Relaxed structures from a DFT study of these cases:
- N on O's site with added F near the interface of amorphous SiO2 on amorphous InGaZnO4 (model 2)
- N on O's site near the interface of amorphous SiO2 on amorphous InGaZnO4 (model 2)

They can include metastable forms and reference structures, such as a clean host or a free molecule. Learned potentials proposed many of the starting structures, and made any amorphous part.

A periodic cell (FGa20In20NO149Si35Zn20, charge +1, net moment 1 μB), relaxed in r2SCAN:
246
Lattice="11 0 0 0 11 0 0 0 26.7144" pbc="T T T"
In 8.41 5.806 0.103
In 10.986 9.026 0.053
Zn 9.027 1.157 0.236
O 6.996 1.467 0.157
O 3.521 9.035 0.157
Zn 10.736 3.513 0.594
O 7.248 3.966 0.551
O 6.707 6.915 0.754
Zn 5.89 0.183 0.949
O 6.781 9.487 0.907
O 9.735 10.536 0.996
Ga 2.545 10.501 1.095
Zn 2.661 7.542 1.229
O 9.72 7.792 1.279
Zn 2.367 2.529 1.703
O 3.952 6.221 1.695
O 4.23 0.044 1.78
O 9.566 2.414 1.815
O 1.44 9.158 1.811
O 1.038 4.064 1.994
O 9.089 5.321 2.11
O 1.623 0.832 2.15
Zn 10.704 6.561 2.349
In 8.476 9.215 2.254
Zn 10.57 0.698 2.437
In 7.891 3.432 2.579
In 5.715 6.648 2.593
O 3.504 3.287 3
O 1.478 6.815 2.956
In 2.824 5.215 3.169
O 6.61 1.982 3.349
Ga 4.567 10.245 3.439
O 7.466 7.63 3.459
O 6.751 5.055 3.646
Ga 1.644 8.575 3.626
O 8.937 10.782 3.553
In 0.023 3.571 3.728
O 3.55 8.73 3.7
Ga 8.49 5.976 3.839
O 6.361 10.166 3.772
Zn 4.829 2.368 4.003
Zn 1.92 0.813 4.228
O 0.164 1.62 4.255
Ga 7.361 0.649 4.414
O 9.144 4.056 4.415
O 4.435 6.225 4.426
O 10.054 6.747 4.439
O 3.854 0.605 4.47
O 0.93 9.996 4.606
Zn 10.093 0.091 5.14
O 1.527 4.598 5.059
Zn 6.882 8.668 5.117
Ga 5.737 5.121 5.327
Ga 3.728 7.688 5.453
O 1.807 7.765 5.55
O 8.619 1.312 5.649
O 4.586 3.605 5.603
O 5.018 8.988 5.986
Ga 2.765 3.562 6.078
In 0.282 6.28 6.06
O 6.677 6.736 6.121
O 6.151 0.946 6.215
O 8.268 9.542 6.174
O 2.357 1.754 6.289
In 9.035 3.202 6.412
O 7.055 4.215 6.411
Ga 1.101 9.472 6.438
In 4.28 0.059 6.484
O 10.971 10.943 6.919
O 4.006 6.636 7.043
O 9.577 5.255 7.115
Zn 6.116 2.676 7.231
Zn 7.811 0.333 7.274
Ga 7.765 5.787 7.287
O 2.678 9.883 7.282
Ga 0.871 1.454 7.411
O 10.855 2.977 7.489
Zn 5.584 7.719 7.492
O 10.889 8.333 7.469
Ga 9.063 8.827 7.627
O 2.792 4.039 7.851
O 7.987 2.206 8.118
O 1.122 6.113 8.111
Ga 2.977 5.846 8.301
O 8.364 7.307 8.399
O 4.428 0.626 8.577
Zn 10.947 4.551 8.646
Zn 3.298 2.436 8.827
O 8.327 10.073 8.844
O 5.393 3.053 8.986
O 6.947 5.379 9.002
O 1.632 1.345 9.099
Ga 0.736 7.853 9.139
O 5.444 8.707 9.058
In 3.602 9.73 9.161
O 2.571 7.849 9.596
Ga 8.505 2.607 9.805
Ga 8.48 6.047 9.847
Ga 5.518 4.627 9.915
O 3.98 5.683 9.881
O 9.271 4.324 10.141
O 10.552 6.601 10.06
Zn 9.724 10.573 10.117
O 9.91 1.485 10.186
O 0.257 9.369 10.205
In 5.237 1.384 10.43
In 6.997 8.982 10.357
Ga 0.646 1.998 10.479
O 3.649 2.723 10.797
O 0.955 3.824 10.777
O 3.431 10.616 11.042
O 7.279 2.134 11.137
Ga 3.608 7.124 11.146
O 7.969 7.168 11.206
O 6.004 10.649 11.337
N 10.626 6.527 11.421
Ga 2.664 3.992 11.599
O 8.61 9.795 11.64
O 5.898 4.791 11.727
In 1.522 10.139 11.7
O 5.257 7.886 11.844
Zn 10.434 4.592 11.894
O 0.882 1.133 12.076
O 2.82 5.764 12.272
O 2.675 8.328 12.339
In 9.62 8.151 12.526
In 7.487 0.414 12.574
Zn 6.927 3.444 12.656
In 6.658 6.463 12.756
In 4.359 9.714 12.764
Zn 1.502 7.135 13.313
O 0.302 9.24 13.296
O 2.626 3.441 13.367
O 6.13 1.958 13.54
O 8.113 4.794 13.503
O 10.381 3.588 13.598
O 8.999 0.755 13.842
O 2.458 10.604 13.801
In 0.991 2.139 13.855
F 10.731 6.719 13.859
O 8.075 7.627 13.88
O 5.655 10.568 14.151
In 3.478 5.08 14.265
O 5.279 6.27 14.41
Si 1.167 9.964 14.503
Si 9.173 4.149 14.589
Si 5.582 1.07 14.793
O 0.181 0.15 15.053
O 2.24 6.516 15.144
Si 9.533 0.034 15.154
O 4.106 1.536 15.263
O 8.993 9.521 15.296
O 8.303 3.026 15.368
Si 8.152 8.154 15.418
O 4.045 8.303 15.624
O 1.626 2.577 15.7
Si 5.298 7.276 15.726
O 1.46 8.947 15.711
O 9.81 5.012 15.815
O 6.595 8.196 15.872
O 6.566 1.225 16.081
Si 2.549 7.817 16.082
Si 3.134 2.456 16.156
O 3.89 4.003 16.158
O 9.146 0.803 16.509
Si 7.977 1.912 16.495
O 8.89 7.283 16.53
O 5.075 6.249 16.955
Si 9.384 5.873 17.126
Si 4.638 4.774 17.444
O 3.115 1.987 17.68
O 2.555 7.6 17.66
O 5.902 3.921 17.886
O 8.184 5.159 17.942
O 8.004 2.514 17.986
O 10.551 6.182 18.196
O 0.718 0.81 18.426
Si 7.387 3.891 18.542
O 3.605 4.869 18.653
Si 1.981 1.805 18.813
Si 2.571 7.96 19.241
O 1.361 3.221 19.277
O 9.854 9.795 19.275
O 2.989 9.491 19.516
Si 10.832 0.078 19.588
Si 10.847 6.574 19.752
O 1.119 7.562 19.802
O 2.869 1.123 19.985
O 3.639 7.063 20.036
O 7.367 3.887 20.149
Si 3.781 5.469 20.162
O 9.894 1.159 20.371
O 0.115 5.179 20.55
O 9.672 7.449 20.46
Si 9.271 9.012 20.623
Si 2.541 10.653 20.565
Si 1.241 4.014 20.686
O 5.247 5.241 20.721
O 0.943 10.548 20.656
O 2.645 4.751 21.046
O 7.678 9.073 20.974
Si 6.477 4.457 21.386
Si 9.368 0.611 21.816
O 0.972 2.88 21.805
O 7.747 0.559 21.917
O 9.801 10 21.854
O 3.172 10.554 22.018
Si 7.216 10.031 22.234
O 5.854 3.245 22.251
O 7.314 5.481 22.279
O 5.624 9.892 22.321
O 10.021 1.532 22.966
Si 4.392 10.632 23.049
Si 0.448 2.273 23.199
O 4.895 1.11 23.446
O 9.601 4.992 23.413
O 8.798 7.413 23.375
Si 8.243 5.889 23.536
Si 5.312 2.648 23.631
O 7.817 9.741 23.722
O 1.376 1.222 24.035
O 3.953 3.381 24.192
O 0.46 3.486 24.253
O 0.928 6.013 24.281
Si 8.854 8.679 24.386
O 3.876 9.918 24.393
Si 10.764 4.903 24.505
O 6.47 2.862 24.76
O 3.206 7.347 24.808
O 10.294 9.186 24.837
O 7.55 5.651 24.947
Si 2.044 6.375 25.395
Si 3.993 8.654 25.377
O 5.574 8.314 25.453
Si 1.209 1.261 25.66
Si 3.463 3.531 25.723
O 8.154 8.197 25.801
O 2.739 4.96 25.926
O 10.229 4.922 26.06
O 10.791 1.825 26.211
O 2.388 2.356 26.259
O 1.532 10.799 26.262
Si 6.376 2.931 26.38
Si 6.727 8.255 26.55
O 1.29 7.148 26.601
O 4.764 3.19 26.679

A periodic cell (FGa20In20NO149Si35Zn20, charge +2), relaxed in r2SCAN:
246
Lattice="11 0 0 0 11 0 0 0 26.7144" pbc="T T T"
In 10.997 9.024 0.038
In 8.405 5.779 0.074
O 3.547 9.027 0.144
Zn 9.033 1.161 0.223
O 7.003 1.452 0.169
O 7.259 3.944 0.542
Zn 10.757 3.513 0.584
O 6.713 6.894 0.741
Zn 5.888 0.145 0.903
O 6.791 9.463 0.905
O 9.741 10.542 0.987
Ga 2.565 10.489 1.064
Zn 2.685 7.53 1.204
O 9.749 7.813 1.289
Zn 2.391 2.542 1.685
O 3.972 6.217 1.703
O 4.239 0.045 1.768
O 9.599 2.417 1.83
O 1.467 9.153 1.794
O 1.061 4.073 1.988
O 1.626 0.836 2.107
O 9.095 5.331 2.09
In 8.498 9.227 2.247
Zn 10.729 6.556 2.319
Zn 10.582 0.701 2.411
In 7.919 3.447 2.574
In 5.741 6.657 2.586
O 1.499 6.809 2.958
O 3.474 3.271 3.058
In 2.846 5.221 3.174
O 6.63 2.028 3.382
Ga 4.592 10.261 3.429
O 7.48 7.653 3.455
Ga 1.662 8.568 3.595
O 8.961 10.803 3.556
In 0.054 3.562 3.718
O 6.783 5.078 3.66
O 3.568 8.746 3.705
Ga 8.518 5.997 3.82
O 6.382 10.196 3.777
Zn 4.851 2.4 4.025
Zn 1.957 0.774 4.114
O 0.25 1.629 4.3
Ga 7.389 0.68 4.414
O 9.181 4.059 4.398
O 4.478 6.246 4.429
O 10.073 6.781 4.412
O 3.858 0.622 4.456
O 0.961 9.987 4.577
Zn 10.128 0.121 5.122
O 1.541 4.611 5.095
Zn 6.911 8.695 5.106
Ga 5.787 5.166 5.346
Ga 3.755 7.713 5.43
O 1.826 7.755 5.568
O 8.653 1.333 5.663
O 4.615 3.655 5.651
O 5.034 9.016 5.988
Ga 2.8 3.61 6.098
In 0.258 6.292 6.056
O 6.172 0.972 6.205
O 6.743 6.783 6.157
O 8.268 9.55 6.218
O 2.522 1.797 6.444
In 9.079 3.235 6.413
O 7.093 4.257 6.427
Ga 1.138 9.454 6.401
In 4.292 0.095 6.468
O 0.002 10.916 6.891
O 9.619 5.257 7.045
O 4.049 6.647 7.017
Zn 6.147 2.707 7.193
Zn 7.829 0.354 7.268
Ga 7.851 5.821 7.301
O 2.688 9.916 7.281
Ga 0.942 1.385 7.375
O 10.916 2.906 7.455
Zn 5.622 7.754 7.472
O 10.916 8.353 7.472
Ga 9.088 8.839 7.654
O 2.676 4.131 7.907
O 8.01 2.238 8.128
O 1.117 6.173 8.198
Ga 3.009 6.004 8.324
Zn 0.651 4.286 8.519
O 8.527 7.289 8.492
O 4.49 0.615 8.573
Zn 3.329 2.428 8.767
O 5.361 3.091 8.927
O 8.327 10.076 8.871
O 6.989 5.437 9.005
O 1.666 1.308 9.091
Ga 0.775 7.908 9.123
O 5.455 8.666 9.082
In 3.64 9.748 9.144
O 2.616 7.856 9.55
Ga 8.506 2.628 9.819
Ga 5.556 4.65 9.864
O 4.043 5.729 9.851
Ga 8.499 6.033 9.931
Zn 9.718 10.601 10.122
O 9.916 1.508 10.203
O 0.227 9.348 10.234
O 10.667 6.625 10.334
In 5.255 1.397 10.398
O 9.118 4.322 10.391
In 7 8.984 10.372
Ga 0.676 1.944 10.463
O 1.012 3.796 10.637
O 3.657 2.7 10.773
O 3.418 10.619 11.028
O 7.247 2.111 11.119
Ga 3.7 7.122 11.135
N 0.228 6.121 11.327
O 8.102 7.199 11.315
O 5.973 10.644 11.334
Ga 2.699 3.975 11.579
O 5.931 4.8 11.678
O 8.568 9.877 11.656
In 1.531 10.122 11.697
O 5.333 7.892 11.847
Zn 10.357 4.385 11.902
O 0.865 1.112 12.078
O 2.97 5.727 12.256
O 2.721 8.317 12.283
In 7.407 0.455 12.598
Zn 6.919 3.441 12.617
In 9.423 8.343 12.72
In 4.367 9.721 12.741
In 6.652 6.42 12.785
Zn 1.494 7.064 13.112
O 2.518 3.459 13.343
O 0.29 9.158 13.276
F 10.553 6.673 13.379
O 8.071 4.751 13.53
O 6.09 2 13.554
O 10.349 3.547 13.645
O 2.409 10.559 13.793
O 8.938 0.76 13.857
In 0.963 2.099 13.872
O 7.979 7.559 13.999
O 5.641 10.597 14.14
In 3.428 5.067 14.281
O 5.244 6.26 14.426
Si 1.119 9.925 14.498
Si 9.142 4.144 14.621
Si 5.547 1.097 14.799
O 0.119 0.115 15.013
O 2.099 6.52 15.023
Si 9.474 0.022 15.156
O 4.059 1.538 15.245
O 8.94 9.488 15.217
O 8.341 3.022 15.457
Si 8.047 8.159 15.512
O 3.944 8.254 15.591
O 1.588 2.557 15.71
Si 5.223 7.269 15.741
O 1.368 8.93 15.726
O 9.768 5.128 15.757
O 6.49 8.235 15.939
Si 2.443 7.769 16.037
O 6.529 1.243 16.084
Si 3.096 2.443 16.167
O 3.841 3.998 16.157
O 9.083 0.735 16.533
Si 7.948 1.886 16.539
O 8.804 7.33 16.636
O 5.01 6.24 16.967
Si 9.35 5.892 17.14
Si 4.614 4.751 17.449
O 2.464 7.511 17.61
O 3.098 1.963 17.682
O 5.901 3.906 17.832
O 8.186 5.104 17.925
O 7.968 2.46 18.035
O 10.537 6.178 18.185
O 0.699 0.793 18.422
Si 7.363 3.863 18.544
O 3.606 4.801 18.674
Si 1.965 1.778 18.822
Si 2.535 7.919 19.189
O 1.357 3.199 19.28
O 9.831 9.778 19.268
O 2.951 9.457 19.436
Si 10.818 0.053 19.586
Si 10.825 6.551 19.753
O 1.105 7.527 19.802
O 2.858 1.08 19.978
O 3.631 7.042 19.964
O 7.322 3.89 20.142
Si 3.761 5.455 20.166
O 9.896 1.139 20.378
O 0.076 5.147 20.534
O 9.653 7.43 20.453
Si 2.531 10.597 20.529
Si 9.258 8.995 20.622
O 0.934 10.501 20.635
Si 1.219 4 20.684
O 5.216 5.248 20.757
O 2.607 4.765 21.047
O 7.668 9.056 20.977
Si 6.456 4.459 21.396
Si 9.367 0.592 21.822
O 0.963 2.864 21.802
O 7.746 0.543 21.924
O 9.797 9.98 21.851
O 3.174 10.47 21.975
Si 7.215 10.014 22.239
O 5.852 3.24 22.258
O 7.32 5.48 22.263
O 5.626 9.871 22.325
O 10.023 1.51 22.973
Si 4.377 10.605 23.022
Si 0.447 2.259 23.198
O 4.85 1.098 23.4
O 9.607 4.979 23.405
O 8.812 7.399 23.371
Si 8.249 5.877 23.522
Si 5.298 2.622 23.623
O 7.818 9.723 23.727
O 1.384 1.212 24.031
O 3.952 3.37 24.194
O 0.463 3.471 24.253
O 0.936 6 24.275
Si 8.864 8.665 24.38
O 3.87 9.904 24.378
Si 10.77 4.893 24.496
O 6.454 2.81 24.761
O 3.221 7.328 24.807
O 10.301 9.183 24.829
O 7.543 5.628 24.926
Si 2.052 6.362 25.388
O 5.592 8.312 25.438
Si 4.008 8.641 25.359
Si 1.215 1.252 25.654
Si 3.468 3.523 25.723
O 8.172 8.169 25.799
O 2.741 4.949 25.932
O 10.236 4.915 26.053
O 10.8 1.818 26.215
O 1.537 10.785 26.247
O 2.395 2.345 26.263
Si 6.375 2.909 26.378
Si 6.741 8.235 26.538
O 1.301 7.139 26.596
O 4.766 3.182 26.688

A periodic cell (FGa20In20NO149Si35Zn20, charge +2), relaxed in r2SCAN:
246
Lattice="11 0 0 0 11 0 0 0 26.7144" pbc="T T T"
In 10.981 9 0.024
In 8.438 5.795 0.101
Zn 9.031 1.127 0.209
O 7.005 1.453 0.161
O 3.525 9.007 0.156
Zn 10.753 3.484 0.554
O 7.256 3.952 0.556
O 6.738 6.901 0.755
Zn 5.883 0.162 0.923
O 6.765 9.465 0.909
O 9.724 10.505 0.981
Ga 2.54 10.466 1.069
Zn 2.656 7.518 1.217
O 9.721 7.757 1.25
Zn 2.385 2.503 1.659
O 3.963 6.207 1.679
O 4.219 0.034 1.765
O 9.604 2.39 1.829
O 1.432 9.137 1.807
O 1.067 4.049 1.944
O 1.602 0.811 2.115
O 9.117 5.287 2.095
In 8.475 9.176 2.236
Zn 10.724 6.535 2.314
Zn 10.562 0.653 2.41
In 7.898 3.398 2.561
In 5.728 6.629 2.575
O 3.485 3.242 3.003
O 1.489 6.79 2.951
In 2.838 5.187 3.135
O 6.612 1.95 3.337
Ga 4.557 10.227 3.413
O 7.473 7.604 3.457
O 8.942 10.739 3.548
In 0.02 3.527 3.641
O 6.765 5.033 3.618
Ga 1.618 8.553 3.622
O 3.521 8.732 3.732
Ga 8.506 5.949 3.81
O 6.34 10.121 3.778
Zn 4.832 2.343 3.988
Zn 1.925 0.754 4.133
O 0.228 1.623 4.305
Ga 7.356 0.606 4.393
O 9.164 4.014 4.374
O 4.44 6.21 4.418
O 10.06 6.739 4.402
O 3.823 0.582 4.464
O 0.898 9.977 4.602
O 1.525 4.58 5.025
Zn 10.132 0.093 5.116
Zn 6.873 8.613 5.123
Ga 5.769 5.102 5.297
Ga 3.708 7.667 5.445
O 8.631 1.25 5.63
O 4.604 3.602 5.582
O 1.76 7.759 5.557
In 0.296 6.226 5.992
O 5.028 8.922 6.019
Ga 2.784 3.615 6.053
O 6.671 6.687 6.131
O 6.163 0.884 6.152
O 7.107 4.156 6.342
O 8.23 9.444 6.252
In 9.053 3.147 6.353
Ga 1.069 9.47 6.447
In 4.315 10.954 6.435
O 2.481 1.804 6.479
O 0 10.982 6.923
O 9.585 5.227 7.007
O 3.922 6.645 7.039
Zn 6.143 2.63 7.122
Zn 7.823 0.254 7.239
Ga 7.775 5.729 7.289
O 2.66 9.866 7.269
Ga 0.88 1.481 7.439
O 10.816 2.962 7.538
Zn 5.554 7.598 7.533
O 10.85 8.417 7.584
Ga 8.971 8.67 7.707
O 2.753 4.088 7.834
O 7.966 2.13 8.086
O 1.035 6.151 8.128
Ga 2.893 5.871 8.297
O 4.49 0.489 8.527
Zn 3.343 2.3 8.451
O 8.375 7.12 8.514
Zn 10.772 4.624 8.573
O 5.242 2.923 8.803
O 6.641 5.302 8.805
O 8.297 9.992 8.887
O 1.695 1.412 9.148
O 5.381 8.554 9.139
In 3.602 9.691 9.14
Ga 0.733 7.897 9.164
O 2.535 7.901 9.61
Ga 8.488 2.562 9.757
Ga 5.274 4.439 9.89
O 3.921 5.729 9.864
O 9.165 4.328 10.082
Ga 7.889 5.769 10.056
Zn 9.69 10.604 10.102
O 9.932 1.5 10.176
O 10.833 6.484 10.28
In 5.146 1.365 10.372
In 6.959 8.992 10.37
Ga 0.658 2.034 10.505
O 0.125 9.267 10.452
O 0.982 3.829 10.917
O 4.175 3.184 11.028
O 3.435 10.733 11.003
O 7.234 2.126 11.081
Ga 3.75 7.141 11.134
O 8.001 7.22 11.196
O 5.974 10.675 11.321
O 6.433 4.975 11.366
N 10.276 6.495 11.382
Ga 2.705 4.064 11.668
O 8.549 9.903 11.652
In 1.572 10.164 11.733
O 5.381 7.914 11.904
Zn 10.369 4.504 11.974
O 0.879 1.123 12.091
O 3.098 5.792 12.345
O 2.808 8.396 12.251
In 9.669 8.351 12.392
Zn 6.904 3.491 12.548
In 7.428 0.492 12.584
In 4.429 9.777 12.722
In 6.777 6.512 12.852
F 0.371 5.945 13.209
O 2.56 3.467 13.406
Zn 1.734 7.25 13.367
O 8.091 4.778 13.535
O 0.428 8.952 13.463
O 6.154 2.079 13.582
O 10.268 3.444 13.634
O 2.455 10.567 13.776
O 8.957 0.754 13.857
In 0.962 2.146 13.887
O 8.386 7.545 13.882
O 5.702 10.662 14.105
In 3.437 5.075 14.357
O 5.316 6.223 14.397
Si 9.133 4.116 14.631
Si 1.216 9.928 14.57
Si 5.608 1.143 14.804
O 0.176 0.121 14.969
Si 9.528 0.047 15.155
O 2.275 6.617 15.201
O 4.115 1.56 15.26
O 9.045 9.526 15.325
Si 8.289 8.118 15.411
O 8.26 3.068 15.483
O 4.154 8.307 15.649
O 1.633 2.553 15.733
Si 5.374 7.238 15.704
O 6.698 8.13 15.717
O 9.84 5.058 15.76
O 1.604 9.068 15.866
O 6.576 1.212 16.106
Si 3.143 2.45 16.188
O 3.897 4.006 16.2
Si 2.66 7.883 16.171
O 9.183 0.825 16.512
Si 7.977 1.897 16.557
O 8.955 7.288 16.593
O 5.161 6.228 16.945
Si 9.433 5.845 17.136
Si 4.677 4.779 17.479
O 3.144 1.964 17.703
O 2.699 7.609 17.731
O 5.924 3.908 17.931
O 8.235 5.094 17.914
O 7.994 2.453 18.06
O 10.606 6.126 18.202
O 0.743 0.792 18.43
Si 7.418 3.866 18.576
O 3.628 4.92 18.664
Si 1.996 1.791 18.829
O 1.378 3.216 19.269
Si 2.62 7.962 19.316
O 9.875 9.776 19.263
Si 10.849 0.058 19.589
O 3.038 9.491 19.588
Si 10.881 6.559 19.756
O 1.136 7.57 19.783
O 2.878 1.126 20.012
O 7.426 3.904 20.178
Si 3.801 5.455 20.202
O 3.639 7.051 20.152
O 9.904 1.141 20.359
O 9.688 7.428 20.438
O 0.161 5.179 20.569
Si 9.279 8.991 20.607
Si 2.553 10.662 20.608
Si 1.263 3.991 20.691
O 5.278 5.21 20.715
O 0.955 10.536 20.664
O 7.683 9.047 20.948
O 2.681 4.691 21.064
Si 6.506 4.449 21.404
Si 9.364 0.592 21.798
O 0.967 2.848 21.791
O 9.801 9.981 21.839
O 7.742 0.538 21.881
O 3.161 10.59 22.07
Si 7.209 10.011 22.2
O 5.889 3.224 22.254
O 7.307 5.494 22.301
O 5.614 9.876 22.289
O 10.01 1.51 22.955
Si 4.414 10.623 23.062
Si 0.439 2.245 23.185
O 9.601 4.979 23.404
O 8.82 7.41 23.374
O 4.951 1.085 23.473
Si 8.256 5.891 23.543
Si 5.344 2.631 23.634
O 7.803 9.729 23.694
O 1.37 1.194 24.018
O 3.974 3.356 24.181
O 0.457 3.458 24.24
O 0.935 5.988 24.265
Si 8.853 8.687 24.368
O 3.909 9.903 24.408
Si 10.769 4.881 24.487
O 6.494 2.867 24.766
O 3.203 7.33 24.8
O 10.29 9.21 24.817
O 7.568 5.66 24.958
Si 2.047 6.349 25.381
Si 4 8.626 25.374
O 5.574 8.266 25.455
Si 1.21 1.23 25.639
Si 3.472 3.507 25.706
O 8.159 8.219 25.791
O 2.745 4.934 25.913
O 10.242 4.899 26.045
O 10.793 1.791 26.2
O 2.394 2.326 26.24
O 1.531 10.767 26.242
Si 6.384 2.92 26.382
Si 6.735 8.236 26.541
O 1.289 7.12 26.59
O 4.767 3.165 26.676

A periodic cell (FGa20In20NO149Si35Zn20, charge +2), relaxed in r2SCAN:
246
Lattice="11 0 0 0 11 0 0 0 26.7144" pbc="T T T"
In 10.974 9.029 0.026
In 8.419 5.806 0.085
Zn 9.016 1.18 0.218
O 6.993 1.503 0.166
O 3.513 9.005 0.17
Zn 10.746 3.52 0.571
O 7.223 4.007 0.605
O 6.737 6.922 0.763
Zn 5.871 0.185 0.873
O 6.771 9.496 0.881
O 9.715 10.553 1.006
Ga 2.542 10.485 1.078
Zn 2.643 7.524 1.219
O 9.716 7.817 1.275
Zn 2.374 2.513 1.661
O 3.947 6.2 1.664
O 4.23 0.045 1.75
O 9.579 2.42 1.814
O 1.415 9.162 1.799
O 1.058 4.055 1.969
O 9.122 5.33 2.096
O 1.628 0.82 2.161
In 8.442 9.209 2.25
Zn 10.712 6.572 2.319
Zn 10.569 0.701 2.428
In 7.903 3.428 2.585
In 5.72 6.615 2.563
O 1.49 6.818 2.922
O 3.478 3.253 3.002
In 2.824 5.197 3.138
O 6.62 1.988 3.369
Ga 4.582 10.238 3.4
O 7.466 7.623 3.454
O 8.967 10.79 3.538
O 6.772 5.053 3.635
Ga 1.624 8.581 3.608
In 0.035 3.567 3.696
O 3.534 8.741 3.679
O 6.38 10.149 3.743
Ga 8.505 5.981 3.816
Zn 4.83 2.364 3.986
Zn 1.939 0.841 4.247
O 0.159 1.607 4.229
Ga 7.344 0.639 4.42
O 9.161 4.041 4.393
O 4.454 6.219 4.381
O 10.066 6.75 4.42
O 3.875 0.586 4.457
O 0.907 10.003 4.599
O 1.532 4.604 5.032
Zn 10.11 0.05 5.131
Zn 6.886 8.64 5.112
Ga 5.748 5.118 5.311
Ga 3.722 7.681 5.396
O 1.791 7.763 5.518
O 8.654 1.262 5.643
O 4.592 3.603 5.588
In 0.279 6.258 6.045
O 5.028 8.964 5.957
Ga 2.77 3.583 6.069
O 6.679 6.718 6.141
O 8.302 9.507 6.143
O 6.198 0.91 6.173
O 2.345 1.768 6.232
In 9.052 3.186 6.38
O 7.077 4.194 6.366
Ga 1.107 9.453 6.425
In 4.318 0.016 6.459
O 10.981 10.938 6.905
O 3.967 6.606 6.956
O 9.594 5.229 7.069
Zn 6.137 2.656 7.167
O 2.681 9.888 7.248
Zn 7.841 0.309 7.282
Ga 7.797 5.76 7.275
Ga 0.896 1.444 7.396
O 10.864 2.95 7.449
Zn 5.533 7.671 7.474
O 10.9 8.331 7.467
Ga 9.063 8.788 7.614
O 2.772 4.066 7.839
O 8.002 2.192 8.09
O 1.06 6.072 8.132
Ga 2.955 5.898 8.282
O 8.431 7.261 8.424
O 4.448 0.58 8.526
Zn 10.95 4.484 8.634
Zn 3.321 2.467 8.809
O 8.324 10.04 8.819
O 5.383 3.008 8.898
O 7.053 5.276 8.968
O 5.414 8.649 9.045
O 1.666 1.364 9.082
Ga 0.745 7.837 9.122
In 3.583 9.709 9.14
O 2.589 7.772 9.444
O 4.153 5.745 9.719
Ga 8.531 2.591 9.788
Ga 5.574 4.567 9.84
Ga 8.522 5.986 9.87
O 9.941 1.459 10.132
O 9.363 4.292 10.119
Zn 9.733 10.556 10.076
O 10.584 6.627 10.196
O 0.267 9.336 10.226
In 6.969 8.927 10.348
In 5.248 1.33 10.378
Ga 0.665 1.975 10.483
O 3.729 2.735 10.766
O 0.988 3.788 10.812
O 3.454 10.646 11.004
O 7.28 2.096 11.085
Ga 3.823 7.05 11.053
O 8.014 7.127 11.217
O 6.013 10.614 11.296
N 10.74 6.486 11.531
Ga 2.717 3.925 11.638
O 6.006 4.764 11.612
O 8.588 9.804 11.587
In 1.56 10.132 11.697
O 5.4 7.871 11.809
Zn 10.512 4.537 11.988
O 0.872 1.081 12.074
O 2.994 5.704 12.14
O 2.79 8.293 12.09
Zn 1.4 7.079 12.546
In 9.519 8.194 12.461
In 7.461 0.403 12.566
Zn 6.862 3.39 12.633
In 4.39 9.658 12.723
In 6.663 6.358 12.807
O 0.343 8.901 13.264
O 2.547 3.398 13.376
O 6.122 1.901 13.526
O 8.049 4.689 13.523
O 10.294 3.463 13.611
O 2.422 10.366 13.747
O 9.011 0.684 13.808
F 0.871 5.754 13.792
In 0.936 2.074 13.877
O 8.266 7.377 13.899
O 5.679 10.514 14.093
O 5.125 6.197 14.278
In 2.988 5.151 14.374
Si 1.154 9.709 14.493
Si 9.121 4.078 14.614
Si 5.574 1 14.776
O 0.166 10.935 14.958
Si 9.52 10.929 15.115
O 4.082 1.415 15.229
O 8.942 9.424 15.196
O 8.313 2.961 15.443
Si 8.139 8.041 15.394
O 3.998 8.225 15.543
Si 5.235 7.173 15.594
O 6.548 8.106 15.621
O 1.631 2.487 15.696
O 9.762 5.063 15.745
O 1.419 8.719 15.709
O 2.39 6.23 15.956
O 6.569 1.125 16.052
Si 3.159 2.389 16.135
O 3.925 3.899 16.116
Si 2.604 7.771 16.295
O 9.153 0.697 16.474
Si 7.97 1.802 16.516
O 8.778 7.252 16.618
O 5.187 6.173 16.863
Si 9.371 5.838 17.137
Si 4.652 4.732 17.371
O 3.126 1.911 17.658
O 2.775 8.075 17.846
O 5.901 3.873 17.887
O 8.252 5.008 17.945
O 7.955 2.372 18.014
O 10.549 6.204 18.18
O 0.744 0.752 18.45
Si 7.382 3.787 18.543
O 3.623 4.91 18.583
Si 1.996 1.774 18.797
O 1.34 3.189 19.226
O 9.916 9.769 19.32
Si 2.648 8.044 19.444
Si 10.853 0.079 19.638
Si 10.875 6.581 19.74
O 1.151 7.564 19.803
O 2.891 1.166 19.998
O 3.083 9.489 19.984
Si 3.797 5.419 20.122
O 3.663 7.014 20.135
O 7.389 3.805 20.153
O 9.855 1.147 20.364
O 0.141 5.173 20.517
O 9.694 7.436 20.476
Si 1.242 3.983 20.636
Si 9.275 8.995 20.643
O 5.257 5.137 20.679
O 0.945 10.667 20.782
Si 2.547 10.788 20.76
O 2.667 4.669 20.991
O 7.669 9.062 20.966
Si 6.49 4.396 21.369
Si 9.338 0.607 21.813
O 0.944 2.866 21.775
O 7.718 0.553 21.915
O 9.773 9.994 21.883
Si 7.172 10.028 22.206
O 3.156 10.928 22.224
O 5.891 3.192 22.272
O 7.297 5.455 22.263
O 5.569 9.936 22.291
O 9.988 1.536 22.962
Si 4.436 10.709 23.145
Si 0.424 2.267 23.17
O 9.582 4.98 23.399
O 8.797 7.408 23.361
Si 8.23 5.883 23.505
O 5.09 1.083 23.686
Si 5.383 2.662 23.686
O 7.748 9.712 23.706
O 1.339 1.214 24.027
O 3.979 3.359 24.193
O 0.451 3.478 24.235
O 0.906 6.014 24.268
Si 8.824 8.685 24.357
O 3.895 9.907 24.431
Si 10.752 4.893 24.48
O 6.521 2.996 24.806
O 3.185 7.337 24.808
O 10.257 9.223 24.822
O 7.546 5.675 24.934
Si 2.022 6.362 25.381
Si 3.989 8.626 25.383
O 5.561 8.261 25.462
Si 1.192 1.256 25.643
Si 3.459 3.522 25.709
O 8.155 8.197 25.789
O 2.716 4.944 25.907
O 10.22 4.913 26.041
O 10.784 1.822 26.219
O 2.384 2.34 26.249
O 1.512 10.793 26.262
Si 6.369 2.977 26.413
Si 6.731 8.248 26.537
O 1.268 7.137 26.593
O 4.748 3.193 26.695
